Computed properties of BaPb3Cu4Te8 (I4mm)

BaPb3Cu4Te8 was modelled from BaCuTe2 (P4/nmm; itself a constructed crystal) by replacing 75% of the Ba by Pb in an ordered pattern.

Method
The geometry is from r2SCAN (our DFT code, 500 eV cutoff) under symmetry constraints. Single-point runs followed with the hybrid HSE06 (our DFT code). Values from PBEsol (our DFT code) follow a separate relaxation.

Computing times, on virtual CPUs of a shared AMD EPYC server
Method | k-points | One run
r2SCAN (our DFT code) | 5×5×5 | 2.5 min on 2 CPUs
r2SCAN (GPAW) | 5×5×5 | not given
PBEsol (our DFT code) | 5×5×5 | 2.7 min on 1 CPU
OFR2 (VASP) | 5×5×5 | not given
HSE06 (our DFT code) | 5×5×5 | 1.7 min on 16 CPUs
One run is the wall time to compute the 16-atom cell from scratch, at fixed geometry with those k-points, plus any analysis of its bands, orbitals and charges, which differs between methods.

A machine-learned potential finds that this structure, once disturbed, distorts and gains at least 13 meV per atom. HSE06 tends to make a metal's bands too wide and its moments too large, so a GGA is often nearer to measurement. The density of states is a broadened average over interpolated bands, and can be 20% or more from the value at the Fermi level itself.

Structure
The crystal is tetragonal (I4mm). Its primitive cell in POSCAR format:
BaPb3Cu4Te8
1.0
4.8102 -4.8102 0
4.8102 4.8102 0
-4.8102 0 10.3322
Cu Te Pb Ba
4 8 3 1
Direct
0.1946 0.1946 0.8892
0.6946 0.6946 0.8892
0.2981 0.7981 0.0963
0.8063 0.3063 0.1125
0.9965 0.9996 0.9961
0.4996 0.4965 0.9961
0.9965 0.4965 0.9961
0.4996 0.9996 0.9961
0.067 0.067 0.634
0.567 0.567 0.634
0.4268 0.9268 0.3535
0.9301 0.4301 0.3603
0.9204 0.9204 0.3409
0.4204 0.4204 0.3409
0.5736 0.0736 0.6473
0.1087 0.6087 0.7174

Properties
Property | Method and value
Formation energy (eV/atom) | r2SCAN gives −0.412, PBEsol gives −0.311
Volume per atom (Å³) | r2SCAN gives 29.88, PBEsol gives 28.29
Density of states within 0.4 eV of E_F (states/eV per atom) | r2SCAN gives 0.19, HSE06 gives 0.15, PBEsol gives 0.22

It has no band gap in r2SCAN, and the states at the Fermi level are mainly Te p and Cu d. It has none in HSE06 either.

Stability
At 0 K, the machine-learned potential MACE-MPA-0 finds it unstable, with imaginary vibration at the zone centre (down to 50i cm⁻¹).